Relaxed structures from a DFT study of a single Co adatom on Ta(110)

They can include metastable forms and reference structures, such as a clean host or a free molecule. Learned potentials proposed many of the starting structures, and made any amorphous part.

A clean slab (Ta64), relaxed in r2SCAN+rVV10 with the first 32 atoms held:
64
Lattice="11.4114 0 0 -3.8038 10.7588 0 0 0 22.5" pbc="T T F"
Ta 0 0 2
Ta 2.853 0 2
Ta 5.706 0 2
Ta 8.559 0 2
Ta -0.951 2.69 2
Ta 1.902 2.69 2
Ta 4.755 2.69 2
Ta 7.608 2.69 2
Ta -1.902 5.379 2
Ta 0.951 5.379 2
Ta 3.804 5.379 2
Ta 6.657 5.379 2
Ta -2.853 8.069 2
Ta 0 8.069 2
Ta 2.853 8.069 2
Ta 5.706 8.069 2
Ta 0.951 1.345 4.329
Ta 3.804 1.345 4.329
Ta 6.657 1.345 4.329
Ta 9.509 1.345 4.329
Ta 0 4.035 4.329
Ta 2.853 4.035 4.329
Ta 5.706 4.035 4.329
Ta 8.559 4.035 4.329
Ta -0.951 6.724 4.329
Ta 1.902 6.724 4.329
Ta 4.755 6.724 4.329
Ta 7.608 6.724 4.329
Ta -1.902 9.414 4.329
Ta 0.951 9.414 4.329
Ta 3.804 9.414 4.329
Ta 6.657 9.414 4.329
Ta 0 0 6.642
Ta 2.853 0 6.642
Ta 5.706 0 6.642
Ta 8.559 0 6.642
Ta -0.951 2.69 6.642
Ta 1.902 2.69 6.642
Ta 4.755 2.69 6.642
Ta 7.608 2.69 6.642
Ta -1.902 5.379 6.642
Ta 0.951 5.379 6.642
Ta 3.804 5.379 6.642
Ta 6.657 5.379 6.642
Ta -2.853 8.069 6.642
Ta 0 8.069 6.642
Ta 2.853 8.069 6.642
Ta 5.706 8.069 6.642
Ta 0.951 1.345 8.87
Ta 3.804 1.345 8.87
Ta 6.657 1.345 8.87
Ta 9.509 1.345 8.87
Ta 0 4.035 8.87
Ta 2.853 4.035 8.87
Ta 5.706 4.035 8.87
Ta 8.559 4.035 8.87
Ta -0.951 6.724 8.87
Ta 1.902 6.724 8.87
Ta 4.755 6.724 8.87
Ta 7.608 6.724 8.87
Ta -1.902 9.414 8.87
Ta 0.951 9.414 8.87
Ta 3.804 9.414 8.87
Ta 6.657 9.414 8.87

A clean slab (Ta64), relaxed in PBEsol with the first 32 atoms held:
64
Lattice="11.3674 0 0 -3.7891 10.7173 0 0 0 22.4132" pbc="T T F"
Ta 0 0 1.992
Ta 2.842 0 1.992
Ta 5.684 0 1.992
Ta 8.525 0 1.992
Ta -0.947 2.679 1.992
Ta 1.895 2.679 1.992
Ta 4.736 2.679 1.992
Ta 7.578 2.679 1.992
Ta -1.895 5.359 1.992
Ta 0.947 5.359 1.992
Ta 3.789 5.359 1.992
Ta 6.631 5.359 1.992
Ta -2.842 8.038 1.992
Ta 0 8.038 1.992
Ta 2.842 8.038 1.992
Ta 5.684 8.038 1.992
Ta 0.947 1.34 4.313
Ta 3.789 1.34 4.313
Ta 6.631 1.34 4.313
Ta 9.473 1.34 4.313
Ta 0 4.019 4.313
Ta 2.842 4.019 4.313
Ta 5.684 4.019 4.313
Ta 8.525 4.019 4.313
Ta -0.947 6.698 4.313
Ta 1.895 6.698 4.313
Ta 4.736 6.698 4.313
Ta 7.578 6.698 4.313
Ta -1.895 9.378 4.313
Ta 0.947 9.378 4.313
Ta 3.789 9.378 4.313
Ta 6.631 9.378 4.313
Ta 0 0 6.615
Ta 2.842 0 6.615
Ta 5.684 0 6.615
Ta 8.525 0 6.615
Ta -0.947 2.679 6.615
Ta 1.895 2.679 6.615
Ta 4.736 2.679 6.615
Ta 7.578 2.679 6.615
Ta -1.895 5.359 6.615
Ta 0.947 5.359 6.615
Ta 3.789 5.359 6.615
Ta 6.631 5.359 6.615
Ta -2.842 8.038 6.615
Ta 0 8.038 6.615
Ta 2.842 8.038 6.615
Ta 5.684 8.038 6.615
Ta 0.947 1.34 8.836
Ta 3.789 1.34 8.836
Ta 6.631 1.34 8.836
Ta 9.473 1.34 8.836
Ta 0 4.019 8.836
Ta 2.842 4.019 8.836
Ta 5.684 4.019 8.836
Ta 8.525 4.019 8.836
Ta -0.947 6.698 8.836
Ta 1.895 6.698 8.836
Ta 4.736 6.698 8.836
Ta 7.578 6.698 8.836
Ta -1.895 9.378 8.836
Ta 0.947 9.378 8.836
Ta 3.789 9.378 8.836
Ta 6.631 9.378 8.836

A clean slab (Ta64), relaxed in RPBE with the first 32 atoms held:
64
Lattice="11.5673 0 0 -3.8558 10.9058 0 0 0 22.8073" pbc="T T F"
Ta 0 0 2.027
Ta 2.892 0 2.027
Ta 5.784 0 2.027
Ta 8.675 0 2.027
Ta -0.964 2.726 2.027
Ta 1.928 2.726 2.027
Ta 4.82 2.726 2.027
Ta 7.712 2.726 2.027
Ta -1.928 5.453 2.027
Ta 0.964 5.453 2.027
Ta 3.856 5.453 2.027
Ta 6.748 5.453 2.027
Ta -2.892 8.179 2.027
Ta 0 8.179 2.027
Ta 2.892 8.179 2.027
Ta 5.784 8.179 2.027
Ta 0.964 1.363 4.388
Ta 3.856 1.363 4.388
Ta 6.748 1.363 4.388
Ta 9.639 1.363 4.388
Ta 0 4.09 4.388
Ta 2.892 4.09 4.388
Ta 5.784 4.09 4.388
Ta 8.675 4.09 4.388
Ta -0.964 6.816 4.388
Ta 1.928 6.816 4.388
Ta 4.82 6.816 4.388
Ta 7.712 6.816 4.388
Ta -1.928 9.543 4.388
Ta 0.964 9.543 4.388
Ta 3.856 9.543 4.388
Ta 6.748 9.543 4.388
Ta 0 0 6.734
Ta 2.892 0 6.734
Ta 5.784 0 6.734
Ta 8.675 0 6.734
Ta -0.964 2.726 6.734
Ta 1.928 2.726 6.734
Ta 4.82 2.726 6.734
Ta 7.712 2.726 6.734
Ta -1.928 5.453 6.734
Ta 0.964 5.453 6.734
Ta 3.856 5.453 6.734
Ta 6.748 5.453 6.734
Ta -2.892 8.179 6.734
Ta 0 8.179 6.734
Ta 2.892 8.179 6.734
Ta 5.784 8.179 6.734
Ta 0.964 1.363 8.984
Ta 3.856 1.363 8.984
Ta 6.748 1.363 8.984
Ta 9.639 1.363 8.984
Ta 0 4.09 8.984
Ta 2.892 4.09 8.984
Ta 5.784 4.09 8.984
Ta 8.675 4.09 8.984
Ta -0.964 6.816 8.984
Ta 1.928 6.816 8.984
Ta 4.82 6.816 8.984
Ta 7.712 6.816 8.984
Ta -1.928 9.543 8.984
Ta 0.964 9.543 8.984
Ta 3.856 9.543 8.984
Ta 6.748 9.543 8.984
